Relaxed structures: Cu3NbS2Te2

One point defect at a time was put into Cu3NbS2Te2: Nb vacancy; Cu-on-Nb antisite; Nb interstitial. The perfect cell has 32 atoms. Its lattice was held, and the atoms relaxed.

Cu3NbS2Te2 (Cmm2), relaxed in r2SCAN:
{"group": "Cmm2", "cell": {"a": 7.961, "b": 8.29, "c": 5.693}, "sites": [["Cu", "2a", 0, 0, 0.0021], ["Cu", "4c", 0.25, 0.25, 0.5352], ["Nb", "2a", 0, 0, 0.5149], ["S", "4e", 0, 0.2266, 0.7515], ["Te", "4d", 0.2274, 0.5, 0.2514]]}

Cu3NbS2Te2 (Cmm2), relaxed in PBEsol:
{"group": "Cmm2", "cell": {"a": 7.84, "b": 8.172, "c": 5.612}, "sites": [["Cu", "2a", 0, 0, 0.0013], ["Cu", "4c", 0.25, 0.25, 0.5358], ["Nb", "2a", 0, 0, 0.5141], ["S", "4e", 0, 0.2292, 0.7546], ["Te", "4d", 0.2236, 0.5, 0.2484]]}

A neutral Nb vacancy in Cu3NbS2Te2 (Cmm2), 32-atom cell, spin-polarized, relaxed in r2SCAN:
{"group": "Fmm2", "cell": {"a": 15.921, "b": 16.581, "c": 11.386}, "sites": [["Cu", "4a", 0, 0, 0.0186], ["Cu", "4a", 0, 0, 0.5025], ["Cu", "8b", 0.25, 0.25, 0.4998], ["Cu", "16e", 0.1176, 0.1242, 0.2237], ["Cu", "16e", 0.1262, 0.124, 0.7363], ["Nb", "4a", 0, 0, 0.75], ["Nb", "8b", 0.25, 0.25, 0.2438], ["S", "8c", 0, 0.112, 0.6294], ["S", "8c", 0, 0.1137, 0.1209], ["S", "16e", 0.2492, 0.1368, 0.1258], ["Te", "8d", 0.1173, 0, 0.3545], ["Te", "8d", 0.1385, 0, 0.8798], ["Te", "16e", 0.1135, 0.2486, 0.375]]}

A neutral Nb vacancy in Cu3NbS2Te2 (Cmm2), 32-atom cell, spin-polarized, relaxed in PBEsol:
{"group": "Fmm2", "cell": {"a": 15.68, "b": 16.344, "c": 11.224}, "sites": [["Cu", "4a", 0, 0, 0.0156], ["Cu", "4a", 0, 0, 0.504], ["Cu", "8b", 0.25, 0.25, 0.0004], ["Cu", "16e", 0.1188, 0.1255, 0.2232], ["Cu", "16e", 0.1262, 0.124, 0.7363], ["Nb", "4a", 0, 0, 0.751], ["Nb", "8b", 0.25, 0.25, 0.2445], ["S", "8c", 0, 0.1132, 0.6284], ["S", "8c", 0, 0.1141, 0.1201], ["S", "16e", 0.2493, 0.1356, 0.1243], ["Te", "8d", 0.1189, 0, 0.3544], ["Te", "8d", 0.1411, 0, 0.8816], ["Te", "16e", 0.1115, 0.2485, 0.3767]]}

A neutral Cu-on-Nb antisite in Cu3NbS2Te2 (Cmm2), 32-atom cell, relaxed in r2SCAN:
{"group": "Fmm2", "cell": {"a": 15.921, "b": 16.581, "c": 11.386}, "sites": [["Cu", "4a", 0, 0, 0.0051], ["Cu", "4a", 0, 0, 0.2316], ["Cu", "4a", 0, 0, 0.5026], ["Cu", "8b", 0.25, 0.25, 0.4998], ["Cu", "16e", 0.1201, 0.1247, 0.2273], ["Cu", "16e", 0.1259, 0.1243, 0.7353], ["Nb", "4a", 0, 0, 0.7484], ["Nb", "8b", 0.25, 0.25, 0.2436], ["S", "8c", 0, 0.1123, 0.6285], ["S", "8c", 0, 0.1138, 0.1198], ["S", "16e", 0.2495, 0.1367, 0.1254], ["Te", "8d", 0.1297, 0, 0.3672], ["Te", "8d", 0.139, 0, 0.878], ["Te", "16e", 0.1134, 0.2487, 0.3751]]}

A neutral Cu-on-Nb antisite in Cu3NbS2Te2 (Cmm2), 32-atom cell, relaxed in PBEsol:
{"group": "Fmm2", "cell": {"a": 15.68, "b": 16.344, "c": 11.224}, "sites": [["Cu", "4a", 0, 0, 0.0045], ["Cu", "4a", 0, 0, 0.2313], ["Cu", "4a", 0, 0, 0.5035], ["Cu", "8b", 0.25, 0.25, 0.0003], ["Cu", "16e", 0.1205, 0.1252, 0.2267], ["Cu", "16e", 0.1259, 0.1243, 0.7353], ["Nb", "4a", 0, 0, 0.7494], ["Nb", "8b", 0.25, 0.25, 0.2441], ["S", "8c", 0, 0.1134, 0.6272], ["S", "8c", 0, 0.1153, 0.1178], ["S", "16e", 0.2495, 0.1355, 0.124], ["Te", "8d", 0.1317, 0, 0.3681], ["Te", "8d", 0.1415, 0, 0.8798], ["Te", "16e", 0.1114, 0.2486, 0.3767]]}

A neutral Nb interstitial in Cu3NbS2Te2 (Cmm2), 32-atom cell, spin-polarized, relaxed in r2SCAN:
33
Lattice="-7.9607 0 -5.6932 7.9607 0 -5.6932 0 -8.2903 -5.6932" pbc="T T T"
S 0.007 -6.401 -15.615
Nb -0.036 -8.248 -14.227
Te -1.756 -4.067 -12.763
Te 2.132 -8.281 -12.737
Te -2.222 -8.089 -12.717
Te 1.848 -4.155 -12.737
Cu -0.029 -8.284 -11.299
Cu 4.009 -4.151 -11.299
Cu -3.948 -4.136 -11.306
Cu -0.033 -0.009 -11.306
S 3.772 -2.239 -9.962
S -3.988 -6.035 -9.922
S 0.047 -6.442 -9.847
S 3.933 -5.993 -9.847
S -3.895 -2.281 -9.837
S -0.085 -1.864 -9.837
Cu -2.017 -6.41 -8.796
Cu 5.997 -6.026 -8.796
Cu -5.97 -6.218 -8.672
Cu 1.84 -2.106 -8.579
Cu -5.82 -2.039 -8.579
Cu 1.99 -6.218 -8.534
Nb -3.944 -4.188 -8.534
Nb 3.887 -4.103 -8.485
Cu -1.99 -2.073 -8.519
Te 5.737 -0.079 -7.07
Te -1.759 -4.347 -7.023
Te 1.763 -4.139 -6.913
Te -5.743 -0.006 -6.913
Cu -1.99 -2.073 -5.928
S 0.209 -1.906 -4.269
Nb -1.99 -2.073 -3.243
Nb 0.094 -0.042 -2.792

A neutral Nb interstitial in Cu3NbS2Te2 (Cmm2), 32-atom cell, spin-polarized, relaxed in PBEsol:
33
Lattice="-7.8402 0 -5.6121 7.8402 0 -5.6121 0 -8.1721 -5.6121" pbc="T T T"
Cu -0.043 -8.167 -16.753
S 0.018 -6.276 -15.415
Nb -0.05 -8.117 -14.019
Te -1.695 -3.978 -12.582
Te 2.104 -8.166 -12.521
Te -2.24 -7.938 -12.536
Te 1.816 -4.092 -12.521
Te -5.624 -8.169 -12.389
Cu -3.877 -4.091 -11.141
Cu 3.995 -4.036 -11.12
S -3.938 -5.982 -9.803
S 3.669 -2.164 -9.816
S 0.052 -6.355 -9.722
S 3.868 -5.903 -9.722
S -3.829 -2.242 -9.723
S -0.091 -1.844 -9.723
Cu -1.991 -6.349 -8.686
Cu 5.911 -5.909 -8.686
Cu -5.88 -6.129 -8.542
Cu 1.96 -6.129 -8.408
Nb -3.87 -4.141 -8.407
Nb 3.814 -4.025 -8.351
Cu 1.786 -2.077 -8.441
Cu -5.706 -2.009 -8.44
Cu -1.96 -2.043 -8.419
Te 5.615 -0.108 -6.97
Te -1.68 -4.32 -6.923
Te 1.704 -4.089 -6.777
Cu -1.96 -2.043 -5.889
Cu -0.075 -0.05 -5.508
S 0.251 -1.922 -4.204
Nb -1.96 -2.043 -3.253
Nb 0.106 -0.061 -2.739
